Relaxed surfaces of YMoN2 (P-1)

Miller indices refer to the conventional cell with roughly a = 6.6 Å, b = 6.6 Å, c = 5.5 Å, alpha = 72.7°, beta = 72.7°, gamma = 60.0°. A slab's termination, or an adsorbate's site, needn't be the most stable one. Unless it was free, the lattice is the bulk crystal's, which may come from another functional.

A (111) slab (12 Mo, 24 N and 12 Y atoms), relaxed in r2SCAN with the first 16 atoms held:
48
Lattice="6.4098 0 0 -3.1355 6.5033 0 0 0 27.0132" pbc="T T F"
Mo 3.353 1.717 12.206
N 1.642 3.078 12.306
N 4.874 3.162 12.305
Y 0.057 4.839 12.381
Y 3.262 4.839 12.381
N 4.785 0.012 12.457
N 1.608 0.097 12.456
Mo -0.103 1.457 12.555
N 3.249 1.479 14.512
Mo 1.402 0 14.625
N 3.262 4.887 14.635
Mo 5.008 0 14.693
N 0.012 1.616 14.684
Y -1.568 3.252 14.659
Y 1.637 3.252 14.659
N 0.026 5.025 14.807
Y 3.132 1.513 7.651
Y -0.06 1.617 7.742
N 1.598 3.214 7.693
N 4.756 3.352 7.819
N -1.607 6.277 7.841
N 1.613 6.288 7.77
Mo 0.189 4.747 8.1
Mo 3.032 4.721 8.093
Mo 1.674 3.324 9.918
N 3.098 1.745 9.957
Mo 4.589 3.268 9.989
Y 1.535 0.078 10.134
N -0.053 1.826 10.086
N -0.005 4.796 10.057
N 3.146 4.895 10.087
Y 4.743 0.142 10.168
Y 3.237 1.436 16.851
Y 0.036 1.478 16.941
N 4.868 3.165 16.966
N 1.65 3.274 16.976
N 1.71 6.215 16.999
N -1.521 6.313 17.026
Mo -0.056 4.743 17.14
Mo 3.415 4.747 17.133
Mo 1.518 3.333 18.948
Mo -1.37 3.339 18.969
N 3.242 1.793 19.19
N 0.021 1.772 19.298
N 3.313 4.724 19.257
Y 1.686 6.457 19.325
Y 1.64 0.05 19.387
N 0.052 4.847 19.366
